Relaxed structures from a DFT study of a vacancy of O next to interstitial H in Cu2O (Pn-3m)

They can include metastable forms, forms that only their symmetry keeps from distorting, and reference structures, such as a clean host or a free molecule. Many lattices were held, and may come from another functional. Learned potentials proposed many of the starting structures, and made any amorphous part.

A supercell with the defect (80 Cu, 1 H and 39 O atoms, charge -1), relaxed in r2SCAN:
120
Lattice="-8.494 4.247 8.494 8.494 -8.494 4.247 8.494 4.247 8.494" pbc="T T T"
Cu 1.985 -0.008 2.015
O 3.114 -1.035 3.068
Cu 6.371 -6.457 4.23
Cu 4.239 -4.276 4.239
Cu 2.123 -2.117 4.191
Cu -0.021 -0.03 4.183
Cu 4.175 -0.012 4.173
O -3.147 0.974 5.197
O 5.271 -3.186 5.309
O 1.043 1.024 5.265
O 5.228 1.018 5.27
Cu 8.432 -6.386 6.331
Cu -2.109 -0.054 6.322
Cu -4.084 2.086 6.324
Cu 6.354 -4.222 6.385
Cu 0.022 -2.137 6.368
Cu 4.238 -2.098 6.379
Cu 8.466 -2.078 6.37
Cu 2.128 0.002 6.355
Cu 6.371 0.086 6.386
Cu 0.017 2.104 6.351
Cu 4.235 2.124 6.373
O 7.457 -5.263 7.434
O -1.069 -1.093 7.432
O 7.436 -0.987 7.446
O -5.024 3.185 7.433
O -1.014 3.183 7.432
O 3.149 3.185 7.432
O 3.217 -1.004 7.457
Cu 6.389 2.358 8.268
Cu 8.227 4.024 8.276
Cu 6.397 -6.381 8.446
Cu 10.593 -6.352 8.491
Cu 8.517 -4.191 8.495
Cu 2.169 -2.108 8.501
Cu 6.387 -2.07 8.508
Cu 10.641 -2.054 8.452
Cu 0.015 -0.041 8.494
Cu 4.324 0.062 8.489
Cu 8.526 0.08 8.479
Cu -2.082 2.106 8.493
Cu 2.123 2.095 8.502
Cu 4.238 4.243 8.49
Cu 4.224 -4.25 8.561
O 9.595 -3.119 9.542
O 9.652 1.08 9.539
O 5.449 1.155 9.462
O 1.158 -3.206 9.574
O 5.34 -3.163 9.561
O -3.157 1.039 9.553
O 1.101 0.995 9.57
Cu 4.296 2.103 10.547
Cu 8.51 2.128 10.532
Cu 6.369 4.219 10.508
Cu 6.414 -4.234 10.616
Cu 10.616 -4.219 10.611
Cu 0.031 -2.205 10.633
Cu 12.818 -2.187 10.621
Cu 8.51 -2.082 10.617
Cu -2.11 -0.055 10.603
Cu 10.664 -0.021 10.605
Cu 6.411 0.054 10.579
Cu -4.276 2.125 10.551
Cu 0.02 2.067 10.613
Cu 2.098 4.231 10.62
Cu 2.239 -4.286 10.668
Cu 4.243 -2.162 10.665
Cu 2.147 -0.068 10.66
Cu -2.1 4.257 10.666
O 3.162 3.102 11.619
O 7.414 3.153 11.601
O -1.059 -1.136 11.664
O 11.712 -1.12 11.653
O 7.426 -1.03 11.679
O -1.04 3.139 11.676
O 3.16 -1.145 11.769
Cu -0.025 -0.047 12.739
Cu 8.518 0.012 12.743
Cu -2.137 2.097 12.729
Cu 2.09 2.08 12.717
Cu 6.369 2.1 12.7
Cu 4.234 4.174 12.666
Cu 4.41 -4.207 12.786
Cu 8.509 -4.231 12.759
Cu 2.009 -2.216 12.755
Cu 6.387 -2.07 12.79
Cu 10.622 -2.122 12.756
Cu 4.229 -0.034 12.781
Cu -0.063 4.262 12.776
Cu -2.125 6.401 12.848
Cu 1.986 6.378 12.848
O 0.827 -3.283 13.695
O 9.536 -3.148 13.843
O 13.721 -3.141 13.839
O 1.001 1.062 13.802
O 5.309 1.062 13.803
O 9.607 1.061 13.803
O 5.347 -3.096 13.914
O 0.826 5.407 13.908
Cu 4.227 2.157 14.823
Cu 2.007 4.339 14.846
Cu 4.231 -2.051 14.939
Cu 8.476 -2.094 14.927
Cu 12.668 -2.114 14.937
Cu 2.089 0.04 14.885
Cu 6.368 0.026 14.907
Cu 10.621 -0.012 14.915
Cu -0.264 6.592 15.086
O 3.158 3.27 15.834
H 0.959 7.434 15.927
O 11.611 -1.089 16.043
O 3.163 -0.976 15.986
O 7.415 -1.029 16.002
Cu 4.238 4.289 16.939
Cu 2.236 6.411 16.939
Cu 6.412 2.069 17.028
Cu 4.298 0.022 17.057
Cu 8.512 -0.006 17.072
O 5.45 0.967 18.145
Cu 6.39 -0.24 19.336
